Relaxed structures from a DFT study of a neutral Sn atom on Si's site in clean Si(001)-2×1, strained by −3.0% in its plane

They can include metastable forms and reference structures, such as a clean host or a free molecule. Learned potentials proposed many of the starting structures, and made any amorphous part.

A slab (H32Si223Sn), relaxed in r2SCAN+rVV10 with the first 64 atoms held:
256
Lattice="14.9135 0 0 0 14.9135 0 0 0 32.5" pbc="T T F"
H 1.111 1.864 6
H 2.618 1.864 6
H 4.839 1.864 6
H 6.346 1.864 6
H 8.568 1.864 6
H 10.074 1.864 6
H 12.296 1.864 6
H 13.803 1.864 6
H 1.111 5.593 6
H 2.618 5.593 6
H 4.839 5.593 6
H 6.346 5.593 6
H 8.568 5.593 6
H 10.074 5.593 6
H 12.296 5.593 6
H 13.803 5.593 6
H 1.111 9.321 6
H 2.618 9.321 6
H 4.839 9.321 6
H 6.346 9.321 6
H 8.568 9.321 6
H 10.074 9.321 6
H 12.296 9.321 6
H 13.803 9.321 6
H 1.111 13.049 6
H 2.618 13.049 6
H 4.839 13.049 6
H 6.346 13.049 6
H 8.568 13.049 6
H 10.074 13.049 6
H 12.296 13.049 6
H 13.803 13.049 6
Si 0 1.864 6.993
Si 3.728 1.864 6.993
Si 7.457 1.864 6.993
Si 11.185 1.864 6.993
Si 0 5.593 6.993
Si 3.728 5.593 6.993
Si 7.457 5.593 6.993
Si 11.185 5.593 6.993
Si 0 9.321 6.993
Si 3.728 9.321 6.993
Si 7.457 9.321 6.993
Si 11.185 9.321 6.993
Si 0 13.049 6.993
Si 3.728 13.049 6.993
Si 7.457 13.049 6.993
Si 11.185 13.049 6.993
Si 0 0 8.38
Si 3.728 0 8.38
Si 7.457 0 8.38
Si 11.185 0 8.38
Si 0 3.728 8.38
Si 3.728 3.728 8.38
Si 7.457 3.728 8.38
Si 11.185 3.728 8.38
Si 0 7.457 8.38
Si 3.728 7.457 8.38
Si 7.457 7.457 8.38
Si 11.185 7.457 8.38
Si 0 11.185 8.38
Si 3.728 11.185 8.38
Si 7.457 11.185 8.38
Si 11.185 11.185 8.38
Si 1.865 0.001 9.763
Si 5.593 0 9.772
Si 9.321 0 9.764
Si 13.05 -0.001 9.772
Si 1.864 3.729 9.763
Si 5.592 3.729 9.772
Si 9.321 3.728 9.764
Si 13.049 3.729 9.772
Si 1.864 7.456 9.763
Si 5.593 7.456 9.772
Si 9.321 7.457 9.764
Si 13.05 7.456 9.772
Si 1.864 11.184 9.763
Si 5.592 11.186 9.772
Si 9.321 11.185 9.764
Si 13.049 11.186 9.772
Si 1.865 1.865 11.148
Si 9.321 1.865 11.149
Si 1.864 5.593 11.149
Si 9.321 5.593 11.15
Si 1.864 9.32 11.148
Si 9.321 9.321 11.15
Si 1.864 13.049 11.145
Si 9.321 13.049 11.149
Si 5.592 1.864 11.163
Si 13.049 1.864 11.163
Si 5.592 5.593 11.165
Si 13.05 5.593 11.165
Si 5.592 9.321 11.163
Si 13.05 9.321 11.163
Si 5.592 13.049 11.165
Si 13.05 13.049 11.165
Si 0.009 1.866 12.544
Si 3.719 1.865 12.545
Si 7.464 1.864 12.545
Si 11.177 1.865 12.545
Si 0.009 5.592 12.547
Si 3.719 5.593 12.547
Si 7.465 5.592 12.546
Si 11.177 5.594 12.546
Si 0.009 9.32 12.545
Si 3.719 9.319 12.544
Si 7.465 9.32 12.545
Si 11.178 9.321 12.545
Si 3.716 13.048 12.544
Si 7.466 13.048 12.546
Si 0.013 13.05 12.544
Si 11.176 13.05 12.546
Si 0.013 0.002 13.933
Si 3.703 0 13.932
Si 7.466 -0.001 13.934
Si 11.166 0.002 13.935
Si 0.019 3.727 13.937
Si 3.717 3.729 13.936
Si 7.474 3.727 13.936
Si 11.176 3.729 13.935
Si 0.012 7.456 13.936
Si 3.709 7.458 13.937
Si 7.466 7.456 13.935
Si 11.168 7.458 13.936
Si 0.025 11.185 13.932
Si 3.715 11.183 13.933
Si 7.476 11.184 13.935
Si 11.176 11.186 13.934
Si 13.048 0.004 15.292
Si 5.595 3.725 15.297
Si 13.055 3.73 15.298
Si 5.587 7.455 15.298
Si 13.046 7.46 15.297
Si 5.594 11.181 15.292
Si 13.061 11.193 15.289
Si 5.581 14.906 15.288
Si 1.857 0.005 15.357
Si 9.314 0.002 15.352
Si 1.869 3.727 15.356
Si 9.326 3.727 15.351
Si 1.859 7.458 15.356
Si 9.316 7.458 15.351
Si 1.871 11.18 15.357
Si 9.328 11.183 15.352
Si 5.58 1.853 16.666
Si 13.047 1.864 16.676
Si 5.589 5.59 16.676
Si 9.321 5.593 16.749
Si 13.053 5.595 16.676
Si 5.595 9.321 16.676
Si 13.062 9.332 16.666
Si 1.864 13.049 16.75
Si 5.585 13.043 16.67
Si 9.321 13.049 16.749
Si 13.057 13.055 16.67
Si 1.859 1.869 16.764
Si 9.317 1.866 16.755
Si 1.864 5.593 16.755
Si 1.869 9.316 16.764
Si 9.325 9.32 16.755
Si 7.402 1.849 18.091
Si 3.767 1.856 18.112
Si 11.223 1.864 18.105
Si 14.865 1.879 18.114
Si 3.766 5.585 18.108
Si 7.418 5.588 18.099
Si 11.224 5.597 18.099
Si 14.876 5.6 18.108
Si 3.777 9.306 18.114
Si 7.419 9.321 18.106
Si 11.24 9.336 18.091
Si 14.875 9.329 18.112
Si 3.763 13.044 18.103
Si 7.412 13.037 18.091
Si 11.23 13.062 18.091
Si 14.879 13.055 18.103
Si 11.259 0 19.499
Si 14.873 0.007 19.491
Si 3.762 3.723 19.501
Si 7.333 3.715 19.473
Si 11.221 3.735 19.489
Si 14.814 3.746 19.509
Si 3.828 7.439 19.509
Si 7.42 7.45 19.489
Si 11.308 7.47 19.473
Si 14.88 7.462 19.501
Si 3.769 11.178 19.491
Si 7.383 11.185 19.499
Si 11.234 11.203 19.479
Si 14.836 11.196 19.501
Si 3.806 14.903 19.501
Si 7.408 14.896 19.479
Si 9.264 3.619 20.698
Si 9.377 7.565 20.699
Si 1.881 0.003 20.772
Si 1.833 3.722 20.769
Si 1.895 7.464 20.769
Si 1.847 11.183 20.772
Si 9.317 11.224 20.759
Si 9.325 14.874 20.759
Si 13.076 0.011 20.989
Si 5.556 3.72 21.014
Si 13 3.754 21.016
Si 5.642 7.431 21.016
Si 13.085 7.465 21.013
Si 5.566 11.174 20.989
Si 13.02 11.204 20.992
Si 5.622 14.895 20.992
Si 9.3 1.813 22.102
Si 1.856 1.863 22.149
Si 1.864 5.593 22.121
Si 1.872 9.322 22.149
Si 9.341 9.372 22.101
Si 1.864 13.05 22.136
Si 9.321 13.049 22.171
Sn 9.321 5.592 22.284
Si 5.589 1.842 22.418
Si 13.045 1.877 22.412
Si 5.597 9.308 22.412
Si 13.053 9.343 22.418
Si 5.598 13.031 22.424
Si 13.044 13.067 22.424
Si 5.591 5.572 22.47
Si 13.051 5.613 22.47
Si 11.055 1.832 23.635
Si 7.587 9.354 23.635
Si 3.632 1.737 23.71
Si 7.559 1.919 23.679
Si 0.082 1.99 23.712
Si 0.121 5.481 23.694
Si 3.606 5.704 23.694
Si 3.647 9.194 23.712
Si 11.082 9.267 23.679
Si 0.097 9.448 23.71
Si 0.095 12.939 23.698
Si 7.542 12.86 23.735
Si 3.633 13.159 23.698
Si 11.101 13.24 23.735
Si 7.351 5.408 24.035
Si 11.291 5.777 24.035
Si 0.992 0.008 24.449
Si 2.737 11.177 24.45
Si 10.187 11.25 24.44
Si 8.455 14.85 24.44
Si 2.722 3.717 24.452
Si 10.234 3.821 24.506
Si 8.406 7.365 24.508
Si 1.006 7.467 24.451
Si 10.648 0.1 25.227
Si 0.526 3.737 25.244
Si 3.202 7.447 25.244
Si 7.994 11.085 25.226
Si 0.537 11.195 25.241
Si 3.191 14.903 25.24
Si 8.024 3.57 25.335
Si 10.618 7.616 25.334

A slab (H32Si223Sn), relaxed in r2SCAN+rVV10 with the first 64 atoms held:
256
Lattice="14.9135 0 0 0 14.9135 0 0 0 32.5" pbc="T T F"
H 1.111 1.864 6
H 2.618 1.864 6
H 4.839 1.864 6
H 6.346 1.864 6
H 8.568 1.864 6
H 10.074 1.864 6
H 12.296 1.864 6
H 13.803 1.864 6
H 1.111 5.593 6
H 2.618 5.593 6
H 4.839 5.593 6
H 6.346 5.593 6
H 8.568 5.593 6
H 10.074 5.593 6
H 12.296 5.593 6
H 13.803 5.593 6
H 1.111 9.321 6
H 2.618 9.321 6
H 4.839 9.321 6
H 6.346 9.321 6
H 8.568 9.321 6
H 10.074 9.321 6
H 12.296 9.321 6
H 13.803 9.321 6
H 1.111 13.049 6
H 2.618 13.049 6
H 4.839 13.049 6
H 6.346 13.049 6
H 8.568 13.049 6
H 10.074 13.049 6
H 12.296 13.049 6
H 13.803 13.049 6
Si 0 1.864 6.993
Si 3.728 1.864 6.993
Si 7.457 1.864 6.993
Si 11.185 1.864 6.993
Si 0 5.593 6.993
Si 3.728 5.593 6.993
Si 7.457 5.593 6.993
Si 11.185 5.593 6.993
Si 0 9.321 6.993
Si 3.728 9.321 6.993
Si 7.457 9.321 6.993
Si 11.185 9.321 6.993
Si 0 13.049 6.993
Si 3.728 13.049 6.993
Si 7.457 13.049 6.993
Si 11.185 13.049 6.993
Si 0 0 8.38
Si 3.728 0 8.38
Si 7.457 0 8.38
Si 11.185 0 8.38
Si 0 3.728 8.38
Si 3.728 3.728 8.38
Si 7.457 3.728 8.38
Si 11.185 3.728 8.38
Si 0 7.457 8.38
Si 3.728 7.457 8.38
Si 7.457 7.457 8.38
Si 11.185 7.457 8.38
Si 0 11.185 8.38
Si 3.728 11.185 8.38
Si 7.457 11.185 8.38
Si 11.185 11.185 8.38
Si 1.864 0.001 9.763
Si 5.592 0 9.772
Si 9.321 0 9.764
Si 13.049 0 9.772
Si 1.864 3.729 9.763
Si 5.593 3.729 9.772
Si 9.321 3.729 9.764
Si 13.05 3.729 9.772
Si 1.864 7.456 9.763
Si 5.592 7.456 9.772
Si 9.321 7.457 9.764
Si 13.049 7.457 9.772
Si 1.865 11.184 9.763
Si 5.593 11.185 9.772
Si 9.321 11.185 9.764
Si 13.05 11.185 9.772
Si 1.864 1.865 11.148
Si 9.321 1.865 11.149
Si 1.864 5.593 11.15
Si 9.321 5.593 11.15
Si 1.865 9.32 11.148
Si 9.321 9.321 11.149
Si 1.864 13.049 11.145
Si 9.321 13.049 11.149
Si 5.592 1.864 11.164
Si 13.05 1.864 11.163
Si 5.592 5.592 11.164
Si 13.05 5.593 11.164
Si 5.592 9.321 11.164
Si 13.049 9.321 11.164
Si 5.592 13.049 11.165
Si 13.05 13.049 11.165
Si 0.009 1.864 12.545
Si 3.719 1.866 12.544
Si 7.465 1.864 12.545
Si 11.177 1.864 12.545
Si 0.009 5.593 12.547
Si 3.719 5.593 12.547
Si 7.465 5.593 12.546
Si 11.177 5.592 12.546
Si 0.01 9.319 12.544
Si 3.719 9.321 12.545
Si 7.465 9.321 12.545
Si 11.177 9.321 12.545
Si 0.012 13.048 12.544
Si 7.466 13.05 12.546
Si 11.176 13.049 12.546
Si 3.716 13.051 12.544
Si 0.025 -0.001 13.932
Si 3.715 0.003 13.933
Si 7.476 0.001 13.935
Si 11.176 0 13.934
Si 0.011 3.728 13.936
Si 3.709 3.728 13.937
Si 7.466 3.728 13.935
Si 11.168 3.728 13.936
Si 0.019 7.457 13.937
Si 3.717 7.457 13.936
Si 7.474 7.457 13.936
Si 11.176 7.457 13.935
Si 0.013 11.182 13.933
Si 3.703 11.186 13.932
Si 7.466 11.185 13.934
Si 11.166 11.184 13.935
Si 5.594 0.004 15.292
Si 5.587 3.73 15.298
Si 13.046 3.725 15.297
Si 5.595 7.46 15.297
Si 13.054 7.456 15.298
Si 5.581 11.193 15.289
Si 13.048 11.181 15.292
Si 13.061 14.906 15.289
Si 1.872 0.005 15.357
Si 9.328 0.002 15.352
Si 1.859 3.728 15.356
Si 9.316 3.727 15.351
Si 1.869 7.457 15.356
Si 9.326 7.458 15.351
Si 1.857 11.18 15.357
Si 9.314 11.183 15.352
Si 5.595 1.864 16.676
Si 13.062 1.853 16.666
Si 5.589 5.595 16.676
Si 9.321 5.593 16.749
Si 13.053 5.591 16.677
Si 5.58 9.332 16.666
Si 13.047 9.321 16.676
Si 1.864 13.049 16.75
Si 9.321 13.049 16.749
Si 13.057 13.043 16.67
Si 5.585 13.055 16.67
Si 1.869 1.869 16.764
Si 9.325 1.866 16.755
Si 1.864 5.593 16.755
Si 1.859 9.316 16.764
Si 9.317 9.319 16.755
Si 11.24 1.848 18.091
Si 3.777 1.878 18.113
Si 7.419 1.865 18.106
Si 14.875 1.857 18.111
Si 3.765 5.599 18.108
Si 7.418 5.598 18.099
Si 11.224 5.587 18.099
Si 14.876 5.586 18.108
Si 3.767 9.328 18.111
Si 7.402 9.337 18.091
Si 11.222 9.32 18.106
Si 14.865 9.307 18.113
Si 11.231 13.036 18.091
Si 14.879 13.044 18.103
Si 3.763 13.054 18.104
Si 7.411 13.063 18.091
Si 3.769 0.007 19.491
Si 7.383 0.001 19.5
Si 3.827 3.745 19.51
Si 7.42 3.736 19.489
Si 11.308 3.714 19.473
Si 14.879 3.723 19.501
Si 11.221 7.449 19.49
Si 14.814 7.44 19.51
Si 3.762 7.462 19.501
Si 7.333 7.471 19.473
Si 3.805 11.195 19.501
Si 7.407 11.204 19.479
Si 11.259 11.184 19.499
Si 14.873 11.178 19.491
Si 11.235 14.894 19.48
Si 14.837 14.903 19.501
Si 9.377 3.62 20.699
Si 9.264 7.565 20.7
Si 1.848 0.003 20.773
Si 1.895 3.721 20.769
Si 1.833 7.464 20.769
Si 1.881 11.183 20.773
Si 9.324 11.225 20.758
Si 9.317 14.874 20.76
Si 5.566 0.011 20.989
Si 13.085 3.719 21.014
Si 5.642 3.754 21.016
Si 13 7.431 21.016
Si 5.556 7.465 21.013
Si 5.622 11.204 20.991
Si 13.077 11.175 20.989
Si 13.02 14.895 20.992
Si 9.342 1.814 22.101
Si 1.864 5.593 22.119
Si 9.301 9.373 22.1
Si 1.864 13.05 22.135
Si 1.872 1.864 22.151
Si 1.856 9.322 22.151
Si 9.321 13.049 22.172
Sn 9.32 5.593 22.286
Si 13.054 1.842 22.419
Si 5.597 1.877 22.413
Si 5.588 9.343 22.418
Si 13.045 9.308 22.412
Si 13.044 13.031 22.423
Si 5.598 13.067 22.423
Si 5.591 5.613 22.469
Si 13.051 5.571 22.469
Si 7.588 1.83 23.635
Si 11.055 9.355 23.635
Si 0.096 1.733 23.712
Si 11.082 1.919 23.678
Si 3.647 1.994 23.713
Si 3.605 5.483 23.692
Si 0.123 5.701 23.692
Si 0.081 9.191 23.714
Si 7.56 9.266 23.677
Si 3.633 9.451 23.711
Si 3.632 12.942 23.697
Si 11.102 12.86 23.736
Si 0.097 13.156 23.697
Si 7.541 13.239 23.736
Si 11.293 5.408 24.036
Si 7.348 5.775 24.037
Si 0.992 11.173 24.449
Si 8.458 11.249 24.436
Si 10.189 14.85 24.442
Si 2.738 0.011 24.451
Si 1.007 3.714 24.452
Si 8.409 3.82 24.505
Si 10.237 7.365 24.505
Si 2.721 7.47 24.45
Si 7.996 0.1 25.227
Si 3.203 3.741 25.244
Si 0.525 7.443 25.244
Si 10.649 11.085 25.227
Si 3.191 11.199 25.241
Si 0.539 14.899 25.241
Si 10.619 3.569 25.335
Si 8.026 7.616 25.332

A slab (H32Si223Sn), relaxed in r2SCAN+rVV10 with the first 64 atoms held:
256
Lattice="14.9135 0 0 0 14.9135 0 0 0 32.5" pbc="T T F"
H 1.111 1.864 6
H 2.618 1.864 6
H 4.839 1.864 6
H 6.346 1.864 6
H 8.568 1.864 6
H 10.074 1.864 6
H 12.296 1.864 6
H 13.803 1.864 6
H 1.111 5.593 6
H 2.618 5.593 6
H 4.839 5.593 6
H 6.346 5.593 6
H 8.568 5.593 6
H 10.074 5.593 6
H 12.296 5.593 6
H 13.803 5.593 6
H 1.111 9.321 6
H 2.618 9.321 6
H 4.839 9.321 6
H 6.346 9.321 6
H 8.568 9.321 6
H 10.074 9.321 6
H 12.296 9.321 6
H 13.803 9.321 6
H 1.111 13.049 6
H 2.618 13.049 6
H 4.839 13.049 6
H 6.346 13.049 6
H 8.568 13.049 6
H 10.074 13.049 6
H 12.296 13.049 6
H 13.803 13.049 6
Si 0 1.864 6.993
Si 3.728 1.864 6.993
Si 7.457 1.864 6.993
Si 11.185 1.864 6.993
Si 0 5.593 6.993
Si 3.728 5.593 6.993
Si 7.457 5.593 6.993
Si 11.185 5.593 6.993
Si 0 9.321 6.993
Si 3.728 9.321 6.993
Si 7.457 9.321 6.993
Si 11.185 9.321 6.993
Si 0 13.049 6.993
Si 3.728 13.049 6.993
Si 7.457 13.049 6.993
Si 11.185 13.049 6.993
Si 0 0 8.38
Si 3.728 0 8.38
Si 7.457 0 8.38
Si 11.185 0 8.38
Si 0 3.728 8.38
Si 3.728 3.728 8.38
Si 7.457 3.728 8.38
Si 11.185 3.728 8.38
Si 0 7.457 8.38
Si 3.728 7.457 8.38
Si 7.457 7.457 8.38
Si 11.185 7.457 8.38
Si 0 11.185 8.38
Si 3.728 11.185 8.38
Si 7.457 11.185 8.38
Si 11.185 11.185 8.38
Si 1.865 0 9.764
Si 5.593 0 9.771
Si 9.321 0 9.764
Si 13.05 0 9.767
Si 1.864 3.728 9.765
Si 5.592 3.728 9.772
Si 9.321 3.728 9.765
Si 13.049 3.728 9.772
Si 1.864 7.457 9.765
Si 5.593 7.457 9.771
Si 9.321 7.457 9.765
Si 13.05 7.457 9.771
Si 1.864 11.186 9.765
Si 5.592 11.186 9.772
Si 9.321 11.186 9.765
Si 13.049 11.186 9.772
Si 1.865 1.863 11.151
Si 5.593 1.863 11.163
Si 9.32 1.863 11.151
Si 13.05 1.86 11.159
Si 1.864 5.592 11.15
Si 5.593 5.593 11.163
Si 9.321 5.592 11.15
Si 13.049 5.593 11.163
Si 1.864 9.321 11.15
Si 5.593 9.321 11.163
Si 9.321 9.321 11.15
Si 13.049 9.321 11.162
Si 1.865 13.05 11.151
Si 5.593 13.051 11.163
Si 9.32 13.05 11.151
Si 13.05 13.054 11.159
Si 0.005 1.859 12.543
Si 3.722 1.862 12.547
Si 7.463 1.862 12.547
Si 11.18 1.859 12.542
Si 0.007 5.592 12.546
Si 3.721 5.593 12.546
Si 7.464 5.591 12.546
Si 11.178 5.593 12.545
Si 0.007 9.321 12.546
Si 3.721 9.322 12.546
Si 7.464 9.321 12.546
Si 11.178 9.321 12.545
Si 0.005 13.054 12.543
Si 3.722 13.052 12.547
Si 7.463 13.051 12.547
Si 11.18 13.056 12.542
Si 0.01 0 13.941
Si 3.712 0 13.941
Si 7.464 0 13.94
Si 11.165 0 13.941
Si 0.012 3.722 13.929
Si 3.721 3.727 13.934
Si 7.473 3.727 13.935
Si 11.183 3.723 13.927
Si 0.008 7.456 13.935
Si 3.71 7.457 13.935
Si 7.466 7.456 13.934
Si 11.168 7.457 13.936
Si 0.011 11.19 13.929
Si 3.721 11.187 13.934
Si 7.473 11.186 13.935
Si 11.183 11.192 13.927
Si 5.588 0 15.308
Si 13.044 0 15.303
Si 1.863 3.718 15.337
Si 5.597 3.727 15.301
Si 9.335 3.717 15.337
Si 13.054 3.728 15.301
Si 5.588 7.457 15.298
Si 13.045 7.456 15.302
Si 1.863 11.196 15.338
Si 5.597 11.186 15.301
Si 9.335 11.197 15.337
Si 13.054 11.185 15.301
Si 1.862 0 15.359
Si 9.312 0 15.359
Si 1.859 7.457 15.35
Si 9.315 7.457 15.35
Si 5.592 1.867 16.688
Si 13.048 1.865 16.682
Si 1.852 5.577 16.732
Si 5.593 5.593 16.678
Si 9.334 5.576 16.731
Si 13.049 5.593 16.683
Si 1.853 9.336 16.732
Si 5.593 9.32 16.679
Si 9.334 9.337 16.731
Si 13.049 9.321 16.683
Si 5.592 13.047 16.687
Si 13.048 13.048 16.682
Si 1.869 1.867 16.756
Si 9.316 1.867 16.756
Si 1.869 13.047 16.756
Si 9.315 13.047 16.756
Si 3.768 1.866 18.119
Si 7.416 1.871 18.119
Si 11.218 1.864 18.106
Si 14.879 1.87 18.105
Si 3.747 5.571 18.081
Si 7.44 5.565 18.079
Si 11.22 5.596 18.108
Si 14.879 5.592 18.106
Si 3.747 9.342 18.082
Si 7.44 9.349 18.08
Si 11.22 9.316 18.107
Si 14.879 9.323 18.106
Si 3.768 13.048 18.119
Si 7.416 13.043 18.119
Si 11.217 13.048 18.106
Si 14.879 13.045 18.105
Si 3.699 7.456 19.414
Si 7.548 7.457 19.395
Si 3.811 0 19.512
Si 7.415 0 19.502
Si 11.257 -0.001 19.496
Si 14.883 0.001 19.484
Si 3.765 3.733 19.509
Si 7.372 3.734 19.519
Si 11.216 3.73 19.494
Si 14.835 3.732 19.501
Si 11.28 7.456 19.509
Si 14.871 7.457 19.496
Si 3.765 11.181 19.509
Si 7.372 11.18 19.519
Si 11.216 11.182 19.493
Si 14.835 11.184 19.501
Si 1.883 0.001 20.779
Si 1.84 3.733 20.783
Si 9.299 3.728 20.785
Si 1.863 7.458 20.788
Si 9.372 7.454 20.791
Si 1.84 11.184 20.783
Si 9.3 11.18 20.784
Si 9.338 14.911 20.779
Si 5.624 0.001 21.013
Si 13.081 0 20.971
Si 5.558 3.707 21.023
Si 13.016 3.73 20.988
Sn 5.641 7.457 21.047
Si 13.087 7.457 20.992
Si 5.558 11.208 21.023
Si 13.016 11.183 20.988
Si 1.859 1.866 22.147
Si 9.317 1.861 22.15
Si 9.318 13.046 22.148
Si 1.859 13.051 22.149
Si 1.878 5.591 22.161
Si 9.314 5.586 22.164
Si 1.878 9.325 22.16
Si 9.313 9.322 22.164
Si 5.59 1.852 22.443
Si 13.047 1.857 22.399
Si 13.054 5.593 22.416
Si 13.054 9.32 22.415
Si 5.59 13.063 22.443
Si 13.047 13.057 22.399
Si 5.593 5.45 22.585
Si 5.594 9.465 22.585
Si 11.1 1.741 23.693
Si 3.618 1.755 23.722
Si 0.078 1.975 23.698
Si 7.558 1.987 23.728
Si 0.092 5.469 23.712
Si 11.102 5.712 23.711
Si 11.101 9.206 23.709
Si 0.093 9.44 23.71
Si 0.077 12.935 23.7
Si 7.559 12.93 23.725
Si 3.618 13.163 23.723
Si 11.101 13.179 23.693
Si 7.589 5.439 23.788
Si 3.606 5.679 23.78
Si 3.605 9.237 23.78
Si 7.589 9.477 23.789
Si 8.466 0.002 24.452
Si 2.673 3.708 24.508
Si 10.231 3.72 24.47
Si 0.977 7.455 24.476
Si 8.456 7.458 24.495
Si 2.672 11.209 24.507
Si 10.23 11.199 24.468
Si 0.982 14.911 24.454
Si 10.665 0.003 25.24
Si 10.667 7.46 25.243
Si 3.178 0.002 25.251
Si 0.465 3.711 25.256
Si 8.054 3.694 25.304
Si 3.171 7.458 25.281
Si 0.464 11.198 25.255
Si 8.054 11.223 25.303
